Relaxed structures: F-43m SiC(110) on R-3m RbLaO2(10-14)

6 cells of SiC(110) on 3 of RbLaO2(10-14), with [1-1-1] along [20-2-1]; the film is strained by +4.8% and +3.3% in the plane and −1.1% along its normal. The learned potential PET-MAD placed the film on the substrate, for up to three pairs of terminations. DFT then relaxed up to 6 Å on each side of the interface, with the rest of the substrate held and the rest of the film rigid, and the same atoms of each slab alone.

The interface (72 C, 21 La, 42 O, 21 Rb and 72 Si atoms), relaxed in r2SCAN+rVV10:
228
Lattice="0 7.7844 0 -11.1671 0 0 0 0 50.4" pbc="T T F"
Rb -11.164 4.903 7.263
Rb -7.441 4.903 7.263
Rb -3.719 4.903 7.263
O -9.307 7.276 7.465
O -5.585 7.276 7.465
O -1.862 7.276 7.465
La -7.446 0.943 7.58
La -3.724 0.943 7.58
La -0.002 0.943 7.58
O -9.306 2.611 7.763
O -5.584 2.611 7.763
O -1.861 2.611 7.763
O -11.164 1.218 9.905
O -7.442 1.218 9.905
O -3.72 1.218 9.905
La -9.309 2.841 10.131
La -5.586 2.841 10.131
La -1.864 2.841 10.131
Rb -9.303 6.656 10.199
Rb -5.58 6.656 10.199
Rb -1.858 6.656 10.199
O -7.444 4.396 10.41
O -3.722 4.396 10.41
O 0 4.396 10.41
O -9.306 2.97 12.622
O -5.583 2.97 12.622
O -1.861 2.97 12.622
Rb -7.445 0.664 12.86
Rb -3.722 0.664 12.86
Rb 0 0.664 12.86
La -7.445 4.557 12.86
La -3.722 4.557 12.86
La 0 4.557 12.86
O -9.306 6.144 13.098
O -5.583 6.144 13.098
O -1.861 6.144 13.098
O -7.445 4.75 15.31
O -3.722 4.75 15.31
O 0 4.75 15.31
Rb -9.306 2.445 15.548
Rb -5.583 2.445 15.548
Rb -1.861 2.445 15.548
La -9.306 6.337 15.548
La -5.583 6.337 15.548
La -1.861 6.337 15.548
O -7.445 0.139 15.786
O -3.722 0.139 15.786
O 0 0.139 15.786
O -9.306 6.53 17.997
O -5.583 6.53 17.997
O -1.861 6.53 17.997
La -7.445 0.332 18.235
La -3.722 0.332 18.235
La 0 0.332 18.235
Rb -7.445 4.224 18.235
Rb -3.722 4.224 18.235
Rb 0 4.224 18.235
O -9.306 1.919 18.473
O -5.583 1.919 18.473
O -1.861 1.919 18.473
O -11.163 0.546 20.672
O -7.431 0.503 20.691
O -3.72 0.49 20.716
Rb -1.868 5.928 20.831
La -9.283 2.099 20.914
La -1.863 2.072 20.942
Rb -9.32 6.027 20.871
Rb -5.561 6.028 20.887
La -5.583 2.112 20.981
O -0.003 3.663 21.19
O -7.412 3.783 21.203
O -3.729 3.647 21.3
O -9.204 2.387 23.259
O -5.668 2.38 23.314
O -1.802 2.222 23.414
O -1.913 5.277 23.407
La -0.008 3.96 23.521
O -9.328 5.428 23.54
Rb -11.105 0.021 23.638
La -7.555 3.934 23.578
Rb -3.526 7.618 23.692
La -3.606 3.692 23.758
Rb -7.428 0.154 23.976
O -5.288 5.099 24.91
Si -5.75 5.429 26.441
C -9.331 2.046 26.642
C -3.725 2.097 26.601
C -7.481 4.645 26.606
C -1.851 4.64 26.62
C -5.619 7.31 26.607
C -0.026 7.252 26.647
Si -2.106 2.866 26.835
Si -0.256 5.474 26.843
Si -9.588 0.279 26.886
Si -4.043 0.325 26.864
Si -7.721 2.896 26.865
Si -6.59 0.171 28.024
Si -1.042 0.167 28.042
Si -10.331 2.762 28.044
Si -4.751 2.814 28.011
C -4.744 4.721 27.987
Si -8.449 5.34 28.009
Si -2.928 5.354 27.998
C -2.853 7.282 28.037
C -6.562 2.095 28.063
C -0.973 2.08 28.063
C -10.282 4.681 28.061
C -8.416 7.265 28.059
Si -9.408 0.175 29.626
Si -3.835 0.183 29.61
C -9.393 2.117 29.612
C -3.817 2.129 29.593
Si -7.541 2.782 29.619
Si -1.97 2.782 29.617
C -7.536 4.716 29.599
C -1.965 4.723 29.588
Si -5.681 5.365 29.556
Si -0.115 5.371 29.615
C -5.676 7.307 29.604
C -0.099 7.309 29.611
Si -6.602 0.169 31.118
Si -1.03 0.175 31.126
C -6.592 2.113 31.123
C -1.009 2.117 31.124
Si -10.326 2.776 31.122
Si -4.745 2.779 31.117
C -10.322 4.714 31.117
C -4.738 4.716 31.107
Si -8.463 5.364 31.116
Si -2.892 5.365 31.116
C -8.453 7.303 31.129
C -2.878 7.308 31.119
Si -9.405 0.178 32.648
Si -3.821 0.178 32.648
C -9.392 2.119 32.647
C -3.808 2.119 32.647
Si -7.543 2.773 32.648
Si -1.96 2.773 32.648
C -7.531 4.714 32.647
C -1.947 4.714 32.647
Si -5.682 5.368 32.648
Si -0.099 5.368 32.648
C -5.669 7.308 32.647
C -0.086 7.308 32.647
Si -6.613 0.178 34.169
Si -1.029 0.178 34.169
C -6.6 2.119 34.169
C -1.016 2.119 34.169
Si -10.335 2.773 34.169
Si -4.752 2.773 34.169
C -10.322 4.714 34.169
C -4.739 4.714 34.169
Si -8.474 5.368 34.169
Si -2.89 5.368 34.169
C -8.461 7.308 34.169
C -2.878 7.308 34.169
Si -9.405 0.178 35.691
Si -3.821 0.178 35.691
C -9.392 2.119 35.691
C -3.808 2.119 35.691
Si -7.543 2.773 35.691
Si -1.96 2.773 35.691
C -7.531 4.714 35.691
C -1.947 4.714 35.691
Si -5.682 5.368 35.691
Si -0.099 5.368 35.691
C -5.669 7.308 35.691
C -0.086 7.308 35.691
Si -6.613 0.178 37.213
Si -1.029 0.178 37.213
C -6.6 2.119 37.212
C -1.016 2.119 37.212
Si -10.335 2.773 37.213
Si -4.752 2.773 37.213
C -10.322 4.714 37.212
C -4.739 4.714 37.212
Si -8.474 5.368 37.213
Si -2.89 5.368 37.213
C -8.461 7.308 37.212
C -2.878 7.308 37.212
Si -9.401 0.178 38.733
Si -3.817 0.178 38.733
C -9.387 2.117 38.735
C -3.803 2.117 38.735
Si -7.54 2.772 38.733
Si -1.956 2.772 38.733
C -7.526 4.712 38.735
C -1.942 4.712 38.735
Si -5.679 5.367 38.733
Si -0.095 5.367 38.733
C -5.664 7.306 38.735
C -0.081 7.306 38.735
Si -6.615 0.183 40.234
Si -1.031 0.183 40.234
Si -10.337 2.778 40.234
Si -4.753 2.778 40.234
Si -8.476 5.373 40.234
Si -2.892 5.373 40.234
C -6.604 2.125 40.255
C -1.021 2.125 40.255
C -10.327 4.72 40.255
C -4.743 4.72 40.255
C -8.466 7.314 40.255
C -2.882 7.314 40.255
Si -9.403 0.182 41.828
Si -3.819 0.182 41.828
C -9.357 2.099 41.812
C -3.773 2.099 41.812
Si -7.542 2.777 41.828
Si -1.958 2.777 41.828
C -7.495 4.694 41.812
C -1.912 4.694 41.812
Si -5.68 5.371 41.828
Si -0.097 5.371 41.828
C -5.634 7.289 41.812
C -0.051 7.289 41.812
Si -6.797 0.308 43.019
Si -1.214 0.308 43.019
Si -10.52 2.903 43.019
Si -4.936 2.903 43.019
Si -8.658 5.498 43.019
Si -3.075 5.498 43.019
C -6.518 2.071 43.208
C -0.934 2.071 43.208
C -10.24 4.666 43.208
C -4.656 4.666 43.208
C -8.379 7.261 43.208
C -2.795 7.261 43.208

The strained slab of F-43m SiC(110) alone (72 C and 72 Si atoms), relaxed in r2SCAN+rVV10:
144
Lattice="0 7.7844 0 -11.1671 0 0 0 0 30.24" pbc="T T F"
C -9.28 2.108 6.829
C -3.698 2.108 6.823
C -7.419 4.704 6.826
C -1.837 4.703 6.824
C -11.143 7.296 6.828
C -5.558 7.297 6.825
Si -9.547 0.335 7.011
Si -3.961 0.335 7.007
Si -7.683 2.931 7.01
Si -2.1 2.93 7.006
Si -5.821 5.525 7.008
Si -0.239 5.523 7.008
Si -6.577 0.212 8.208
Si -0.995 0.213 8.21
C -6.533 2.13 8.233
C -0.95 2.132 8.229
Si -10.301 2.809 8.211
Si -4.716 2.808 8.207
C -10.254 4.727 8.233
C -4.671 4.726 8.233
Si -8.438 5.404 8.209
Si -2.855 5.403 8.207
C -8.396 7.323 8.236
C -2.812 7.321 8.232
Si -9.387 0.224 9.801
Si -3.8 0.224 9.799
C -9.37 2.165 9.793
C -3.791 2.165 9.793
Si -7.521 2.82 9.799
Si -1.938 2.814 9.799
C -7.514 4.761 9.797
C -1.933 4.755 9.793
Si -5.663 5.413 9.798
Si -0.08 5.405 9.801
C -0.068 7.345 9.79
C -5.651 7.354 9.795
Si -6.583 0.216 11.313
Si -0.998 0.21 11.309
C -6.569 2.155 11.309
C -0.988 2.15 11.311
Si -10.307 2.805 11.311
Si -4.721 2.811 11.312
C -10.293 4.744 11.311
C -4.71 4.751 11.308
Si -8.447 5.406 11.314
Si -2.861 5.404 11.313
C -8.431 7.345 11.309
C -2.848 7.344 11.309
Si -9.38 0.215 12.839
Si -3.796 0.215 12.839
C -9.367 2.156 12.839
C -3.784 2.156 12.839
Si -7.519 2.81 12.839
Si -1.935 2.81 12.839
C -7.506 4.751 12.839
C -1.923 4.751 12.839
Si -5.658 5.405 12.839
Si -0.074 5.405 12.839
C -5.645 7.346 12.839
C -0.061 7.346 12.839
Si -6.588 0.215 14.361
Si -1.005 0.215 14.361
C -6.576 2.156 14.36
C -0.992 2.156 14.36
Si -10.311 2.81 14.361
Si -4.727 2.81 14.361
C -10.298 4.751 14.36
C -4.714 4.751 14.36
Si -8.449 5.405 14.361
Si -2.866 5.405 14.361
C -8.437 7.346 14.36
C -2.853 7.346 14.36
Si -9.38 0.215 15.882
Si -3.796 0.215 15.882
C -9.367 2.156 15.882
C -3.784 2.156 15.882
Si -7.519 2.81 15.882
Si -1.935 2.81 15.882
C -7.506 4.751 15.882
C -1.923 4.751 15.882
Si -5.658 5.405 15.882
Si -0.074 5.405 15.882
C -5.645 7.346 15.882
C -0.061 7.346 15.882
Si -6.588 0.215 17.404
Si -1.005 0.215 17.404
C -6.576 2.156 17.404
C -0.992 2.156 17.404
Si -10.311 2.81 17.404
Si -4.727 2.81 17.404
C -10.298 4.751 17.404
C -4.714 4.751 17.404
Si -8.449 5.405 17.404
Si -2.866 5.405 17.404
C -8.437 7.346 17.404
C -2.853 7.346 17.404
Si -9.376 0.215 18.925
Si -3.793 0.215 18.925
C -9.362 2.154 18.926
C -3.778 2.154 18.926
Si -7.515 2.81 18.925
Si -1.932 2.81 18.925
C -7.501 4.749 18.926
C -1.917 4.749 18.926
Si -5.654 5.404 18.925
Si -0.07 5.404 18.925
C -5.64 7.344 18.926
C -0.056 7.344 18.926
Si -6.59 0.221 20.425
Si -1.006 0.221 20.425
C -6.58 2.162 20.446
C -0.996 2.162 20.446
Si -10.312 2.815 20.425
Si -4.729 2.815 20.425
C -10.302 4.757 20.446
C -4.719 4.757 20.446
Si -8.451 5.41 20.425
Si -2.868 5.41 20.425
C -8.441 7.351 20.446
C -2.857 7.351 20.446
Si -9.378 0.219 22.019
Si -3.795 0.219 22.019
C -9.332 2.136 22.003
C -3.748 2.136 22.003
Si -7.517 2.814 22.019
Si -1.933 2.814 22.019
C -7.471 4.731 22.003
C -1.887 4.731 22.003
Si -5.656 5.409 22.019
Si -0.072 5.409 22.019
C -5.61 7.326 22.003
C -0.026 7.326 22.003
Si -6.772 0.345 23.21
Si -1.189 0.345 23.21
Si -10.495 2.94 23.21
Si -4.911 2.94 23.21
Si -8.634 5.535 23.21
Si -3.05 5.535 23.21
C -6.493 2.109 23.399
C -0.91 2.109 23.399
C -10.215 4.703 23.399
C -4.632 4.703 23.399
C -8.354 7.298 23.399
C -2.771 7.298 23.399
